Relaxed structures: I41/amd Sn(101) on Pnma PtSi(101)

6 cells of Sn(101) on 4 of PtSi(101), with [1-1-1] along [1-1-1]; the film is strained by +2.0% and −0.9% in the plane and −0.1% along its normal. The learned potential PET-MAD placed the film on the substrate, for up to three pairs of terminations. DFT then relaxed up to 6 Å on each side of the interface, with the rest of the substrate held and the rest of the film rigid, and the same atoms of each slab alone.

The interface (Pt48Si48Sn60), relaxed in r2SCAN+rVV10:
156
Lattice="3.6061 8.1648 0 -10.8184 8.1648 0 0 0 38.4" pbc="T T F"
Si -6.311 5.942 7.181
Si -2.705 5.942 7.181
Si 0.901 5.942 7.181
Si -6.311 14.107 7.181
Pt -4.514 4.354 7.276
Pt -0.908 4.354 7.276
Pt -9.918 8.368 7.312
Pt -6.312 8.368 7.312
Pt -2.706 8.368 7.312
Pt 0.9 8.368 7.312
Pt -8.12 12.518 7.276
Pt -4.514 12.518 7.276
Si -2.707 2.577 7.842
Si 0.899 2.577 7.842
Si -6.313 10.742 7.842
Si -2.707 10.742 7.842
Si -8.114 8.649 8.747
Si -4.508 8.649 8.747
Si -0.901 8.649 8.747
Si 2.705 8.649 8.747
Si -4.5 5.231 9.421
Si -0.893 5.231 9.421
Si -8.106 13.395 9.421
Si -4.5 13.395 9.421
Pt -0.909 2.79 9.675
Pt -6.302 6.804 9.704
Pt -2.696 6.805 9.704
Pt 0.911 6.805 9.704
Pt -8.121 10.955 9.675
Pt -4.515 10.955 9.675
Pt -0.909 10.955 9.675
Pt -6.302 14.969 9.704
Pt -8.108 8.56 11.198
Pt -4.502 8.56 11.198
Pt -0.896 8.56 11.198
Pt 2.71 8.56 11.198
Pt -2.71 4.449 11.259
Pt 0.896 4.449 11.259
Pt -6.316 12.614 11.259
Pt -2.71 12.614 11.259
Si -9.914 10.2 11.376
Si -6.308 10.2 11.376
Si -2.702 10.2 11.376
Si 0.904 10.2 11.376
Si -6.311 6.823 12.078
Si -2.705 6.823 12.078
Si 0.901 6.823 12.078
Si -6.311 14.988 12.078
Si -4.508 4.743 12.85
Si -0.901 4.743 12.85
Si -8.114 12.908 12.85
Si -4.508 12.908 12.85
Si -0.907 1.385 13.512
Si -8.115 9.546 13.513
Si -4.503 9.549 13.542
Si -0.915 9.547 13.53
Pt -2.705 3.036 13.696
Pt 0.896 3.034 13.726
Pt -8.117 7.131 13.691
Pt -4.513 7.148 13.693
Pt -0.912 7.135 13.688
Pt 2.704 7.136 13.684
Pt -6.312 11.18 13.726
Pt -2.707 11.184 13.747
Pt -4.511 4.757 15.222
Pt -9.917 8.831 15.24
Pt 0.891 8.807 15.233
Pt -8.107 12.897 15.232
Pt -0.9 4.748 15.253
Pt -6.3 8.778 15.292
Pt -2.695 8.809 15.305
Pt -4.51 12.892 15.26
Si 0.906 6.385 15.435
Si -6.343 6.37 15.502
Si -2.701 6.397 15.499
Si -6.298 14.548 15.462
Si -2.686 2.979 16.085
Si 0.878 3.018 16.174
Si -6.325 11.14 16.155
Si -2.688 11.144 16.21
Si -8.119 9.134 16.898
Si -0.902 0.94 16.976
Si -4.524 9.062 17.055
Si -0.884 9.087 17.081
Si -4.554 5.739 17.491
Si -8.098 13.925 17.503
Si -0.876 5.769 17.563
Si -4.598 13.855 17.649
Pt -4.407 3.338 17.69
Pt -0.963 3.307 17.727
Pt 0.941 7.355 17.675
Pt -4.539 11.415 17.723
Pt -8.122 11.505 17.735
Pt -6.34 15.562 17.672
Pt -6.358 7.263 17.797
Pt -2.72 7.36 17.782
Sn 1.2 9.704 19.47
Sn -2.719 4.892 19.625
Sn -8.188 9.046 19.581
Sn -2.522 11.488 19.767
Sn 0.792 3.383 19.895
Sn -4.555 7.548 19.969
Sn -6.897 12.836 19.961
Sn 3.378 7.653 20.22
Sn -1.673 8.623 20.172
Sn -5.331 10.33 20.178
Sn 0.558 6.329 20.252
Sn -7.215 5.985 20.397
Sn -1.577 5.376 22.733
Sn 0.595 9.624 22.808
Sn -3.846 10.909 22.782
Sn -8.085 12.242 22.761
Sn -0.271 2.661 22.863
Sn -5.56 6.822 22.869
Sn -9.727 8.096 22.875
Sn -2.836 8.064 22.996
Sn -4.71 3.914 23.089
Sn -7.083 9.427 23.104
Sn 1.153 6.7 23.232
Sn -5.367 13.43 23.264
Sn 1.316 3.425 25.42
Sn -2.892 4.785 25.42
Sn -7.099 6.146 25.42
Sn 3.119 7.507 25.42
Sn -1.088 8.868 25.42
Sn -5.296 10.229 25.42
Sn -1.982 1.933 26.014
Sn -0.179 6.015 26.014
Sn -4.386 7.376 26.014
Sn -8.593 8.737 26.014
Sn -2.583 11.459 26.014
Sn -6.79 12.819 26.014
Sn -0.131 2.764 28.373
Sn -4.338 4.125 28.373
Sn 1.672 6.846 28.373
Sn -2.535 8.207 28.373
Sn -6.742 9.568 28.373
Sn -4.939 13.65 28.373
Sn -1.56 5.385 28.717
Sn -5.767 6.746 28.717
Sn -9.974 8.107 28.717
Sn 0.243 9.467 28.717
Sn -3.964 10.828 28.717
Sn -8.171 12.189 28.717
Sn -1.591 2.101 31.063
Sn 0.212 6.183 31.063
Sn -3.995 7.544 31.063
Sn -8.203 8.905 31.063
Sn -2.192 11.627 31.063
Sn -6.399 12.987 31.063
Sn 1.136 3.34 31.324
Sn -3.071 4.7 31.324
Sn -7.278 6.061 31.324
Sn 2.939 7.422 31.324
Sn -1.268 8.783 31.324
Sn -5.475 10.144 31.324

The strained slab of I41/amd Sn(101) alone (Sn60), relaxed in r2SCAN+rVV10:
60
Lattice="3.6061 8.1648 0 -10.8184 8.1648 0 0 0 25.6" pbc="T T F"
Sn -1.77 1.999 7.27
Sn 0.032 6.082 7.271
Sn -4.173 7.447 7.274
Sn -8.399 8.789 7.262
Sn -2.371 11.529 7.272
Sn -6.599 12.872 7.26
Sn 0.91 3.227 7.388
Sn -3.299 4.59 7.392
Sn -7.53 5.935 7.407
Sn 2.711 7.31 7.392
Sn -1.495 8.673 7.394
Sn -5.725 10.019 7.406
Sn -1.598 5.354 9.774
Sn -5.805 6.714 9.771
Sn -10.013 8.072 9.773
Sn 0.207 9.436 9.775
Sn -4.002 10.797 9.77
Sn -8.209 12.153 9.772
Sn -0.578 2.546 10.194
Sn -4.787 3.907 10.199
Sn 1.224 6.627 10.196
Sn -2.985 7.991 10.201
Sn -7.197 9.347 10.199
Sn -5.395 13.429 10.199
Sn 1.277 3.377 12.501
Sn -2.93 4.738 12.501
Sn -7.137 6.098 12.501
Sn 3.08 7.459 12.501
Sn -1.127 8.82 12.501
Sn -5.334 10.181 12.501
Sn -2.021 1.885 13.095
Sn -0.218 5.967 13.095
Sn -4.425 7.328 13.095
Sn -8.632 8.689 13.095
Sn -2.622 11.411 13.095
Sn -6.829 12.771 13.095
Sn -0.17 2.716 15.454
Sn -4.377 4.077 15.454
Sn 1.634 6.798 15.454
Sn -2.574 8.159 15.454
Sn -6.781 9.52 15.454
Sn -4.978 13.602 15.454
Sn -1.599 5.337 15.798
Sn -5.806 6.698 15.798
Sn -10.013 8.059 15.798
Sn 0.204 9.42 15.798
Sn -4.003 10.78 15.798
Sn -8.21 12.141 15.798
Sn -1.63 2.053 18.144
Sn 0.173 6.136 18.144
Sn -4.034 7.496 18.144
Sn -8.241 8.857 18.144
Sn -2.231 11.579 18.144
Sn -6.438 12.94 18.144
Sn 1.097 3.292 18.405
Sn -3.11 4.653 18.405
Sn -7.317 6.013 18.405
Sn 2.9 7.374 18.405
Sn -1.307 8.735 18.405
Sn -5.514 10.096 18.405
